Relaxed crystal structures

Y7Bi3Te6 (P-31m), relaxed in r2SCAN+rVV10:
{"group": "P-31m", "cell": {"a": 7.597, "c": 10.688}, "sites": [["Y", "1a", 0, 0, 0], ["Y", "6k", 0.6668, 0, 0.3258], ["Te", "6k", 0.3319, 0, 0.1625], ["Bi", "1b", 0, 0, 0.5], ["Bi", "2d", "1/3", "2/3", 0.5]]}

Bi3Zr2Te4 (P-3), relaxed in r2SCAN+rVV10:
{"group": "P-3", "cell": {"a": 7.842, "c": 11.725}, "sites": [["Zr", "1a", 0, 0, 0], ["Zr", "3e", 0.5, 0, 0], ["Te", "2d", "1/3", "2/3", 0.8443], ["Te", "6g", 0.1681, 0.3332, 0.153], ["Bi", "6g", 0.3368, 0.0068, 0.4313]]}

BiZrTe2 (P21/m), relaxed in r2SCAN+rVV10:
{"group": "P2_1/m", "cell": {"a": 6.819, "b": 4.049, "c": 10.177, "beta": 100.71}, "sites": [["Zr", "2e", 0.2497, 0.25, -0.0035], ["Te", "2e", 0.6298, 0.25, 0.1775], ["Te", "2e", 0.8602, 0.25, 0.8243], ["Bi", "2e", 0.6595, 0.25, 0.4998]]}

Bi6Zr9Te16 (P-1), relaxed in r2SCAN+rVV10:
{"group": "P-1", "cell": {"a": 7.935, "b": 7.933, "c": 18.577, "alpha": 85.73, "beta": 98.87, "gamma": 119.99}, "sites": [["Zr", "1a", 0, 0, 0], ["Zr", "2i", 0.0659, 0.0015, 0.1805], ["Zr", "2i", 0.5633, -0.0095, 0.1883], ["Zr", "2i", 0.0807, 0.5076, 0.1885], ["Zr", "2i", 0.5635, 0.5071, 0.1882], ["Te", "2i", 0.3656, 0.6676, 0.0879], ["Te", "2i", 0.8591, 0.6544, 0.0879], ["Te", "2i", 0.3785, 0.1739, 0.0878], ["Te", "2i", 0.8593, 0.1743, 0.088], ["Te", "2i", 0.2685, 0.3309, 0.2844], ["Te", "2i", 0.7685, 0.336, 0.2783], ["Te", "2i", 0.2686, 0.839, 0.2844], ["Te", "2i", 0.775, 0.8378, 0.2843], ["Bi", "2i", 0.8119, 0.3263, 0.4625], ["Bi", "2i", 0.1512, 0.0085, 0.4545], ["Bi", "2i", 0.4902, 0.6647, 0.4535]]}

Bi6Hf9Te16 (P-1), relaxed in r2SCAN+rVV10:
{"group": "P-1", "cell": {"a": 7.902, "b": 7.903, "c": 18.586, "alpha": 85.72, "beta": 99.25, "gamma": 120}, "sites": [["Hf", "1a", 0, 0, 0], ["Hf", "2i", 0.0688, 0.0033, 0.1779], ["Hf", "2i", 0.5653, -0.0097, 0.1854], ["Hf", "2i", 0.0859, 0.5103, 0.1856], ["Hf", "2i", 0.5655, 0.51, 0.1852], ["Te", "2i", 0.3667, 0.6684, 0.0857], ["Te", "2i", 0.861, 0.6556, 0.0868], ["Te", "2i", 0.3796, 0.1746, 0.0867], ["Te", "2i", 0.861, 0.1749, 0.0868], ["Te", "2i", 0.2731, 0.3333, 0.28], ["Te", "2i", 0.7727, 0.3387, 0.2726], ["Te", "2i", 0.273, 0.8417, 0.2801], ["Te", "2i", 0.7797, 0.8406, 0.2799], ["Bi", "2i", 0.8107, 0.3266, 0.4617], ["Bi", "2i", 0.1505, 0.0072, 0.4547], ["Bi", "2i", 0.4887, 0.664, 0.4532]]}

Bi12Hf9Te16 (P-3), relaxed in r2SCAN+rVV10:
{"group": "P-3", "cell": {"a": 7.882, "c": 22.433}, "sites": [["Hf", "1a", 0, 0, 0], ["Hf", "2c", 0, 0, 0.1457], ["Hf", "6g", 0.4931, -0.0136, 0.1518], ["Te", "2d", "1/3", "2/3", 0.0701], ["Te", "6g", 0.3462, 0.1731, 0.071], ["Te", "6g", 0.1641, 0.3283, 0.2295], ["Te", "2d", "1/3", "2/3", 0.777], ["Bi", "2d", "1/3", "2/3", 0.6231], ["Bi", "2c", 0, 0, 0.3721], ["Bi", "2d", "1/3", "2/3", 0.372], ["Bi", "6g", 0.6665, -0.0057, 0.4449]]}

Bi6Hf9Te16 (P3), relaxed in r2SCAN+rVV10:
{"group": "P3", "cell": {"a": 7.92, "c": 18.467}, "sites": [["Hf", "1a", 0, 0, 0], ["Hf", "3d", 0.5007, -0.0019, -0.0005], ["Te", "1b", "1/3", "2/3", 0.902], ["Te", "3d", 0.3339, 0.1645, 0.9047], ["Te", "1c", "2/3", "1/3", 0.0928], ["Te", "3d", 0.166, 0.3338, 0.0938], ["Hf", "1a", 0, 0, 0.3636], ["Hf", "3d", 0.5026, 0.0104, 0.3624], ["Te", "1b", "1/3", "2/3", 0.2731], ["Te", "3d", 0.3317, 0.1672, 0.268], ["Te", "1c", "2/3", "1/3", 0.4618], ["Te", "3d", 0.1734, 0.3357, 0.4589], ["Hf", "1a", 0, 0, 0.5652], ["Bi", "3d", 0.3641, 0.0524, 0.6283], ["Bi", "3d", 0.744, -0.0312, 0.7273]]}

Bi6Hf9Te16 (P-3), relaxed in r2SCAN+rVV10:
{"group": "P-3", "cell": {"a": 7.898, "c": 18.519}, "sites": [["Hf", "1a", 0, 0, 0], ["Hf", "2c", 0, 0, 0.176], ["Hf", "6g", 0.4928, -0.0105, 0.1838], ["Te", "2d", "1/3", "2/3", 0.0859], ["Te", "6g", 0.347, 0.1741, 0.0855], ["Te", "6g", 0.1658, 0.3274, 0.2762], ["Te", "2d", "1/3", "2/3", 0.7257], ["Bi", "6g", 0.3364, 0.0063, 0.4568]]}
